Relaxed crystal structures

Ba2CrRuO6 (P63mc), relaxed in r2SCAN:
{"group": "P6_3mc", "cell": {"a": 5.744, "c": 9.229}, "sites": [["Ba", "2a", 0, 0, 0], ["Ba", "2b", "1/3", "2/3", 0.2486], ["Cr", "2b", "1/3", "2/3", 0.6197], ["Ru", "2b", "1/3", "2/3", 0.8782], ["O", "6c", 0.5005, 0.4995, -0.002], ["O", "6c", 0.1781, 0.8219, 0.7467]]}
